Relaxed structures: R-3c TeO3(01-12) on I-42d CuInSe2(101)

3 cells of TeO3(01-12) on 2 of CuInSe2(101), with [2-201] along [11-1]; the film is strained by +2.0% and −3.0% in the plane and −0.7% along its normal. The learned potential PET-MAD placed the film on the substrate, for up to three pairs of terminations. DFT then relaxed up to 6 Å on each side of the interface, with the rest of the substrate held and the rest of the film rigid, and the same atoms of each slab alone.

The interface (20 Cu, 20 In, 108 O, 40 Se and 36 Te atoms), relaxed in r2SCAN+rVV10:
224
Lattice="-2.893 6.4874 0 -8.6791 -6.4874 0 0 0 60.48" pbc="T T F"
Se -7.071 -4.429 6.736
Se -4.178 2.059 6.736
Cu -8.678 -5.808 7.51
Cu -5.785 0.68 7.51
Cu -8.384 -3.112 8.105
Cu -5.491 3.376 8.105
Se -7.375 -0.758 8.284
Se -1.589 -0.758 8.284
In -8.797 1.386 8.928
In -3.01 1.387 8.928
Se -10.034 -3.203 9.743
Se -7.141 3.284 9.743
In -5.808 -1.179 10.332
In -2.915 5.309 10.332
Se -10.117 0.802 11.134
Se -4.331 0.802 11.134
Cu -8.679 -3.834 11.626
Cu -5.786 2.654 11.626
Se -7.407 -1.889 12.274
Se -4.514 4.598 12.274
Cu -8.679 0.055 12.921
Cu -2.893 0.055 12.921
Se -7.233 1.921 13.412
Se -1.446 1.921 13.412
In -5.786 -2.544 14.216
In -2.893 3.944 14.216
Se -9.951 -0.599 14.863
Se -4.165 -0.599 14.863
In -8.679 -5.142 15.511
In -5.786 1.345 15.511
Se -7.233 -3.12 16.314
Se -4.34 3.367 16.314
Cu -8.679 -1.253 16.805
Cu -2.893 -1.253 16.805
Se -7.407 0.691 17.453
Se -1.621 0.691 17.453
Cu -5.786 -3.852 18.1
Cu -2.893 2.635 18.1
Se -10.126 -1.986 18.591
Se -4.34 -1.986 18.591
In -8.679 -6.451 19.395
In -5.786 0.037 19.395
Se -7.058 -4.506 20.042
Se -4.165 1.981 20.042
In -8.679 -2.562 20.689
In -5.786 3.925 20.689
Se -7.233 -0.54 21.493
Se -1.446 -0.54 21.493
Cu -8.679 1.327 21.984
Cu -2.893 1.327 21.984
Se -4.514 -3.216 22.631
Se -1.621 3.271 22.631
Cu -5.786 -1.272 23.279
Cu -2.893 5.216 23.279
Se -10.126 0.595 23.77
Se -4.34 0.595 23.77
In -8.679 -3.87 24.574
In -5.786 2.617 24.574
Se -7.058 -1.926 25.221
Se -4.165 4.561 25.221
In -8.679 0.018 25.868
In -2.893 0.018 25.868
Se -1.482 2.061 26.633
Se -7.191 2.009 26.693
Cu -5.721 -2.6 27.099
Cu -2.9 3.932 27.212
Se -4.488 -0.654 27.779
Se -10.305 -0.585 27.844
Cu -8.791 -5.189 28.46
Cu -5.799 1.305 28.551
Se -7.371 -3.203 28.705
Se -4.191 3.035 29.046
In -2.779 -1.436 29.701
In -8.511 -0.988 29.747
Se -1.213 0.441 30.408
Se -7.193 1.084 30.532
Se -5.17 -1.449 30.932
In -6.343 -3.829 31.057
In -2.705 2.382 31.225
Se -9.037 -2.808 31.59
O -7.149 -5.144 32.348
O -3.626 3.763 32.448
O -4.97 -0.588 32.484
O -2.447 1.644 33.432
O -4.222 -2.821 33.589
O -6.874 -2.311 33.562
O -8.968 -0.588 33.646
O -5.049 1.912 33.618
O -3.014 6.28 33.646
Te -2.055 -0.42 34.087
Te -10.215 0.805 34.122
Te -8.77 -2.402 34.195
Te -3.506 3.027 34.193
Te -5.355 -1.359 34.261
Te -6.814 1.878 34.291
O -8.504 -4.238 34.634
O -6.634 0.02 34.683
O -8.686 1.853 34.69
O -1.921 3.999 34.712
O -3.939 -0.356 34.9
O -4.662 4.298 34.917
O -10.33 0.108 35.932
O -1.591 0.247 35.876
O -3.544 2.191 35.936
O -5.572 -2.149 35.98
O -8.293 -1.866 35.951
O -6.361 2.471 35.996
O -7.307 -4.021 37.197
O -3.256 -1.475 37.217
O -5.396 0.29 37.195
O -8.065 0.736 37.178
O -1.311 2.878 37.18
O -3.421 4.625 37.223
Te -8.468 -2.6 37.729
Te -5.088 -1.522 37.737
Te -1.719 -0.433 37.685
Te -9.912 0.646 37.713
Te -3.153 2.802 37.712
Te -6.537 1.724 37.759
O -4.85 -3.354 38.221
O -9.672 -1.191 38.221
O -2.921 0.971 38.221
O -8.858 -5.913 38.261
O -6.929 -1.588 38.261
O -5.001 2.737 38.261
O -8.678 -3.322 39.494
O -1.928 -1.16 39.494
O -4.606 -0.92 39.49
O -6.75 1.003 39.494
O -9.427 1.243 39.49
O -2.677 3.405 39.49
O -6.355 -2.652 40.717
O -8.433 -0.893 40.747
O -11.177 -0.49 40.717
O -1.683 1.269 40.747
O -4.426 1.673 40.717
O -6.505 3.432 40.747
Te -8.194 -2.721 41.253
Te -4.819 -1.644 41.252
Te -1.444 -0.559 41.253
Te -9.641 0.519 41.252
Te -6.266 1.604 41.253
Te -2.891 2.681 41.252
O -7.956 -4.556 41.744
O -6.027 -0.231 41.744
O -4.099 4.094 41.744
O -10.035 -2.79 41.784
O -3.285 -0.628 41.784
O -8.107 1.535 41.784
O -5.034 -2.362 43.017
O -7.711 -2.122 43.013
O -9.856 -0.199 43.017
O -0.961 0.041 43.013
O -3.105 1.963 43.017
O -5.783 2.203 43.013
O -9.461 -3.854 44.24
O -2.711 -1.692 44.24
O -7.532 0.471 44.24
O -6.718 -4.258 44.27
O -4.789 0.067 44.27
O -2.86 4.392 44.27
Te -7.925 -2.846 44.775
Te -4.55 -1.761 44.776
Te -1.175 -0.683 44.775
Te -9.371 0.401 44.776
Te -5.996 1.479 44.775
Te -2.621 2.564 44.776
O -8.319 -6.155 45.307
O -6.391 -1.83 45.307
O -9.133 -1.433 45.267
O -2.383 0.73 45.267
O -4.462 2.495 45.307
O -7.204 2.892 45.267
O -8.14 -3.564 46.54
O -4.067 -1.161 46.536
O -6.211 0.761 46.54
O -8.888 1.001 46.536
O -2.138 3.164 46.536
O -4.282 5.086 46.54
O -5.816 -2.894 47.763
O -7.895 -1.135 47.792
O -10.638 -0.731 47.763
O -1.144 1.028 47.792
O -3.888 1.431 47.763
O -5.966 3.19 47.792
Te -4.28 -1.88 48.27
Te -9.102 0.282 48.27
Te -2.351 2.445 48.27
Te -7.657 -2.963 48.354
Te -5.728 1.362 48.354
Te -3.799 5.687 48.354
O -7.371 -4.794 48.879
O -9.515 -3.033 48.873
O -2.764 -0.87 48.873
O -5.443 -0.469 48.879
O -7.586 1.292 48.873
O -3.514 3.855 48.879
O -4.481 -2.693 50.008
O -9.303 -0.53 50.008
O -2.553 1.632 50.008
O -7.212 -2.394 50.186
O -0.462 -0.232 50.186
O -5.284 1.931 50.186
O -8.92 -4.038 51.29
O -6.991 0.287 51.29
O -5.063 4.612 51.29
O -6.095 -4.499 51.422
O -4.167 -0.174 51.422
O -2.238 4.151 51.422
Te -4.018 -2.045 51.694
Te -8.84 0.117 51.694
Te -2.089 2.28 51.694
Te -7.37 -3.1 52.048
Te -5.441 1.225 52.048
Te -3.513 5.55 52.048
O -5.762 -2.019 52.462
O -10.584 0.143 52.462
O -3.834 2.305 52.462
O -8.483 -1.524 52.579
O -1.733 0.638 52.579
O -6.554 2.801 52.579
O -7.585 -3.713 53.725
O -5.656 0.612 53.725
O -3.728 4.937 53.725

The strained slab of R-3c TeO3(01-12) alone (108 O and 36 Te atoms), relaxed in r2SCAN+rVV10:
144
Lattice="-2.893 6.4874 0 -8.6791 -6.4874 0 0 0 34.56" pbc="T T F"
O -7.098 -5.069 6.606
O -5.17 -0.743 6.606
O -3.241 3.581 6.606
O -4.271 -2.96 7.761
O -9.092 -0.798 7.761
O -2.341 1.365 7.761
O -6.986 -2.448 7.886
O -5.058 1.876 7.886
O -3.129 6.201 7.885
Te -5.377 -1.367 8.253
Te -10.199 0.794 8.253
Te -3.448 2.957 8.253
Te -8.731 -2.438 8.61
Te -1.98 -0.275 8.61
Te -6.802 1.887 8.61
O -8.57 -4.293 8.902
O -6.641 0.032 8.902
O -4.712 4.357 8.901
O -3.812 -0.458 9.014
O -8.634 1.704 9.014
O -1.883 3.867 9.014
O -5.521 -2.059 10.13
O -10.344 0.103 10.131
O -3.593 2.265 10.131
O -8.278 -1.803 10.296
O -1.528 0.359 10.296
O -6.35 2.521 10.296
O -7.316 -4 11.448
O -5.387 0.325 11.448
O -3.458 4.65 11.448
O -3.236 -1.425 11.457
O -8.057 0.737 11.457
O -1.307 2.9 11.457
Te -5.092 -1.504 11.939
Te -9.913 0.658 11.939
Te -3.163 2.821 11.939
Te -8.467 -2.585 12.031
Te -1.716 -0.422 12.031
Te -6.538 1.74 12.031
O -8.859 -5.894 12.527
O -4.851 -3.335 12.488
O -6.93 -1.569 12.527
O -9.672 -1.173 12.488
O -2.922 0.99 12.488
O -5.001 2.755 12.527
O -8.679 -3.303 13.76
O -1.929 -1.141 13.76
O -4.606 -0.901 13.756
O -6.75 1.022 13.76
O -9.428 1.261 13.756
O -2.677 3.424 13.756
O -6.356 -2.633 14.983
O -8.434 -0.874 15.013
O -11.177 -0.471 14.983
O -1.684 1.288 15.013
O -4.427 1.691 14.983
O -6.505 3.45 15.013
Te -8.195 -2.703 15.52
Te -4.82 -1.625 15.519
Te -1.444 -0.54 15.52
Te -9.642 0.538 15.519
Te -6.266 1.622 15.52
Te -2.891 2.7 15.519
O -7.956 -4.537 16.011
O -6.028 -0.212 16.011
O -4.099 4.113 16.011
O -10.036 -2.772 16.05
O -3.285 -0.609 16.05
O -8.107 1.553 16.05
O -5.034 -2.343 17.284
O -7.712 -2.103 17.279
O -9.856 -0.181 17.284
O -0.961 0.059 17.279
O -3.106 1.982 17.284
O -5.783 2.222 17.279
O -6.718 -4.239 18.536
O -9.461 -3.836 18.506
O -2.711 -1.673 18.506
O -4.789 0.086 18.536
O -7.533 0.489 18.506
O -2.861 4.411 18.536
Te -7.926 -2.827 19.041
Te -4.55 -1.742 19.042
Te -1.175 -0.665 19.041
Te -9.372 0.42 19.042
Te -5.997 1.498 19.041
Te -2.621 2.583 19.042
O -9.134 -1.414 19.534
O -2.383 0.748 19.534
O -7.205 2.911 19.534
O -8.32 -6.136 19.573
O -6.391 -1.811 19.573
O -4.462 2.514 19.573
O -8.14 -3.545 20.806
O -4.067 -1.143 20.802
O -6.211 0.78 20.806
O -8.889 1.02 20.802
O -2.139 3.182 20.802
O -4.283 5.105 20.806
O -5.817 -2.875 22.029
O -10.638 -0.713 22.029
O -3.888 1.45 22.029
O -7.895 -1.116 22.059
O -1.145 1.046 22.059
O -5.966 3.209 22.059
Te -4.28 -1.861 22.536
Te -9.102 0.301 22.536
Te -2.352 2.463 22.536
Te -7.657 -2.944 22.62
Te -5.728 1.381 22.62
Te -3.8 5.705 22.62
O -7.372 -4.776 23.145
O -9.515 -3.014 23.139
O -2.765 -0.852 23.139
O -5.443 -0.451 23.145
O -7.587 1.311 23.139
O -3.514 3.874 23.145
O -4.482 -2.674 24.275
O -9.303 -0.512 24.275
O -2.553 1.651 24.275
O -7.213 -2.376 24.452
O -0.462 -0.213 24.452
O -5.284 1.949 24.452
O -8.921 -4.02 25.556
O -6.992 0.305 25.556
O -5.063 4.63 25.556
O -6.096 -4.48 25.688
O -4.167 -0.156 25.688
O -2.238 4.169 25.688
Te -4.019 -2.026 25.96
Te -8.84 0.136 25.96
Te -2.09 2.298 25.96
Te -7.371 -3.081 26.314
Te -5.442 1.243 26.314
Te -3.513 5.569 26.314
O -5.763 -2.001 26.728
O -10.585 0.162 26.728
O -3.834 2.324 26.728
O -8.483 -1.505 26.845
O -1.733 0.657 26.845
O -6.555 2.82 26.845
O -7.585 -3.694 27.991
O -5.657 0.63 27.991
O -3.728 4.955 27.991

The interface (20 Cu, 20 In, 108 O, 40 Se and 36 Te atoms), relaxed in r2SCAN+rVV10:
224
Lattice="-2.893 6.4874 0 -8.6791 -6.4874 0 0 0 60.48" pbc="T T F"
Se -7.294 -0.687 6.6
Se -1.508 -0.687 6.6
Se -9.864 -3.128 7.768
Se -6.971 3.359 7.768
In -8.242 1.174 7.976
In -2.456 1.174 7.976
In -5.763 -1.331 8.542
In -2.87 5.156 8.542
Se -10.252 0.78 9.503
Se -4.465 0.78 9.503
Cu -8.823 -3.772 9.825
Cu -5.93 2.715 9.825
Se -7.387 -1.92 10.538
Se -4.494 4.567 10.538
Cu -8.661 0.029 11.167
Cu -2.875 0.029 11.167
Se -7.245 1.921 11.694
Se -1.458 1.921 11.694
In -5.786 -2.544 12.489
In -2.893 3.944 12.489
Se -9.951 -0.599 13.136
Se -4.165 -0.599 13.136
In -8.679 -5.142 13.784
In -5.786 1.345 13.784
Se -7.233 -3.12 14.587
Se -4.34 3.367 14.587
Cu -8.679 -1.253 15.078
Cu -2.893 -1.253 15.078
Se -7.407 0.691 15.726
Se -1.621 0.691 15.726
Cu -5.786 -3.852 16.373
Cu -2.893 2.635 16.373
Se -10.126 -1.986 16.864
Se -4.34 -1.986 16.864
In -8.679 -6.451 17.668
In -5.786 0.037 17.668
Se -7.058 -4.506 18.315
Se -4.165 1.981 18.315
In -8.679 -2.562 18.962
In -5.786 3.925 18.962
Se -7.233 -0.54 19.766
Se -1.446 -0.54 19.766
Cu -8.679 1.327 20.257
Cu -2.893 1.327 20.257
Se -4.514 -3.216 20.904
Se -1.621 3.271 20.904
Cu -5.786 -1.272 21.552
Cu -2.893 5.216 21.552
Se -10.126 0.595 22.043
Se -4.34 0.595 22.043
In -8.679 -3.87 22.846
In -5.786 2.617 22.846
Se -7.058 -1.926 23.494
Se -4.165 4.561 23.494
In -8.679 0.018 24.141
In -2.893 0.018 24.141
Se -7.233 2.041 24.945
Se -1.446 2.041 24.945
Cu -5.786 -2.58 25.436
Cu -2.893 3.907 25.436
Se -10.3 -0.636 26.083
Se -4.514 -0.636 26.083
Cu -5.79 1.312 26.73
Cu -8.806 -5.259 26.81
Se -7.242 -3.408 27.143
Se -4.328 3.156 27.228
In -8.677 -1.406 27.93
In -2.798 -1.232 28.005
Se -7.169 0.608 28.594
Se -1.215 0.649 28.86
In -5.756 -3.771 29.229
In -2.935 2.537 29.386
Se -10.161 -1.826 29.965
Cu -5.474 -0.079 30.009
Se -4.147 -1.977 30.147
Se -4.739 1.718 31.239
Se -7.262 -4.021 31.458
Cu -10.476 0.211 31.553
Cu -9.095 -2.598 32.06
Cu -6.387 3.191 32.185
O -5.783 -3.644 32.452
O -3.819 0.868 32.534
O -10.515 -1.406 32.664
O -4.196 -1.948 33.545
O -6.892 -1.432 33.669
O -2.217 2.591 33.749
O -8.796 -5.699 33.772
O -9.012 0.362 33.768
O -4.904 2.96 33.817
Te -7.071 0.589 34.24
Te -2.181 -1.492 34.293
Te -9.086 -3.858 34.424
Te -5.728 -2.735 34.365
Te -10.445 -0.642 34.445
Te -3.765 1.588 34.432
O -7.223 -3.847 34.848
O -5.179 0.47 34.946
O -9.255 -2.031 35.022
O -2.538 0.306 34.995
O -7.496 2.388 34.974
O -3.263 4.879 35.044
O -7.55 -0.002 36.044
O -5.661 4.373 36.037
O -5.601 -1.944 36.098
O -10.327 0.207 36.15
O -3.628 2.416 36.146
O -9.532 -4.428 36.154
O -7.826 -2.639 37.336
O -5.892 1.721 37.345
O -10.517 -2.208 37.386
O -1.065 -0.447 37.366
O -3.777 -0.032 37.382
O -8.608 2.124 37.379
Te -7.423 0.695 37.849
Te -9.356 -3.632 37.908
Te -5.986 -2.545 37.884
Te -2.603 -1.466 37.862
Te -10.804 -0.385 37.902
Te -4.058 1.782 37.895
O -8.15 -5.037 38.384
O -4.142 -2.478 38.424
O -6.221 -0.712 38.384
O -8.964 -0.315 38.424
O -2.213 1.847 38.424
O -4.293 3.613 38.384
O -6.466 -3.146 39.652
O -9.143 -2.906 39.657
O -2.393 -0.744 39.657
O -4.537 1.179 39.652
O -7.215 1.418 39.657
O -2.608 5.503 39.652
O -4.716 -1.414 40.879
O -7.46 -1.01 40.909
O -9.538 0.749 40.879
O -0.709 1.152 40.909
O -2.788 2.911 40.879
O -5.531 3.314 40.909
Te -9.628 -3.507 41.416
Te -6.252 -2.422 41.415
Te -2.877 -1.345 41.416
Te -11.074 -0.26 41.415
Te -7.699 0.818 41.416
Te -4.324 1.903 41.415
O -7.787 -3.438 41.946
O -9.866 -1.673 41.907
O -3.115 0.49 41.907
O -5.858 0.887 41.946
O -7.937 2.652 41.907
O -3.929 5.212 41.946
O -3.36 -1.944 43.175
O -6.038 -1.704 43.18
O -8.182 0.218 43.175
O -10.859 0.458 43.18
O -1.431 2.381 43.175
O -4.109 2.62 43.18
O -6.283 -4.133 44.432
O -8.361 -2.374 44.402
O -1.611 -0.212 44.402
O -4.354 0.192 44.432
O -6.432 1.951 44.402
O -2.425 4.517 44.432
Te -9.897 -3.383 44.938
Te -6.522 -2.305 44.938
Te -3.146 -1.22 44.938
Te -11.344 -0.143 44.938
Te -7.968 0.942 44.938
Te -4.593 2.02 44.938
O -8.689 -4.796 45.43
O -6.76 -0.471 45.43
O -4.831 3.854 45.43
O -4.681 -2.236 45.469
O -9.503 -0.074 45.469
O -2.752 2.089 45.469
O -7.005 -2.905 46.698
O -9.682 -2.665 46.702
O -2.932 -0.502 46.702
O -5.076 1.42 46.698
O -7.753 1.66 46.702
O -3.147 5.745 46.698
O -5.255 -1.172 47.925
O -10.077 0.99 47.925
O -3.326 3.153 47.925
O -7.999 -0.769 47.955
O -1.248 1.394 47.955
O -6.07 3.556 47.955
Te -6.792 -2.186 48.432
Te -0.041 -0.023 48.432
Te -4.863 2.139 48.432
Te -3.415 -1.103 48.516
Te -8.236 1.059 48.516
Te -1.486 3.222 48.516
O -5.629 -3.597 49.041
O -8.307 -3.195 49.035
O -10.45 -1.434 49.041
O -1.557 -1.033 49.035
O -3.7 0.728 49.041
O -6.378 1.129 49.035
O -8.519 -5.698 50.171
O -6.59 -1.373 50.171
O -4.662 2.952 50.171
O -3.859 -1.672 50.348
O -8.681 0.491 50.348
O -1.931 2.653 50.348
O -8.902 -2.19 51.453
O -2.151 -0.028 51.453
O -6.973 2.135 51.453
O -6.905 -3.892 51.584
O -4.976 0.433 51.584
O -3.047 4.758 51.584
Te -7.053 -2.021 51.856
Te -0.303 0.142 51.856
Te -5.125 2.304 51.856
Te -3.701 -0.966 52.21
Te -8.523 1.196 52.21
Te -1.773 3.359 52.21
O -5.309 -2.047 52.624
O -10.131 0.116 52.624
O -3.38 2.278 52.624
O -9.339 -4.705 52.741
O -7.41 -0.38 52.741
O -5.481 3.945 52.741
O -10.237 -2.515 53.887
O -3.487 -0.353 53.887
O -8.308 1.809 53.887
